Relaxed crystal structures

V3As (Pm-3n), relaxed in r2SCAN:
{"group": "Pm-3n", "cell": {"a": 4.704}, "sites": [["V", "6c", 0.25, 0, 0.5], ["As", "2a", 0, 0, 0]]}

V3As (Pm-3n), relaxed in PBEsol:
{"group": "Pm-3n", "cell": {"a": 4.672}, "sites": [["V", "6c", 0.25, 0, 0.5], ["As", "2a", 0, 0, 0]]}

V4P3 (Cmcm), relaxed in r2SCAN:
{"group": "Cmcm", "cell": {"a": 3.24, "b": 13.178, "c": 17.332}, "sites": [["V", "4a", 0, 0, 0], ["V", "4c", 0, 0.0589, 0.25], ["V", "8f", 0, 0.2641, 0.1631], ["V", "8f", 0, 0.3359, 0.529], ["V", "8f", 0, 0.4647, 0.1196], ["P", "4c", 0, 0.4193, 0.25], ["P", "4c", 0, 0.6961, 0.25], ["P", "8f", 0, 0.0959, 0.1179], ["P", "8f", 0, 0.1594, 0.575]]}

VN (Fm-3m), relaxed in r2SCAN:
{"group": "Fm-3m", "cell": {"a": 4.148}, "sites": [["V", "4a", 0, 0, 0], ["N", "4b", 0.5, 0.5, 0.5]]}

TiV4W (F-43m), relaxed in r2SCAN:
{"group": "F-43m", "cell": {"a": 6.998}, "sites": [["Ti", "4a", 0, 0, 0], ["V", "16e", 0.6253, 0.6253, 0.6253], ["W", "4c", 0.25, 0.25, 0.25]]}

TiV4W (C2/m), relaxed in r2SCAN:
{"group": "C2/m", "cell": {"a": 9.251, "b": 4.322, "c": 5.417, "beta": 125.67}, "sites": [["Ti", "2a", 0, 0, 0], ["W", "2c", 0, 0, 0.5], ["V", "4i", 0.3261, 0, -0.0122], ["V", "4i", 0.3401, 0, 0.5047]]}

TiV4W (C2/m), no spin, relaxed in r2SCAN:
{"group": "C2/m", "cell": {"a": 9.199, "b": 4.286, "c": 5.325, "beta": 125.34}, "sites": [["Ti", "2a", 0, 0, 0], ["W", "2c", 0, 0, 0.5], ["V", "4i", 0.3206, 0, -0.0104], ["V", "4i", 0.3406, 0, 0.5096]]}
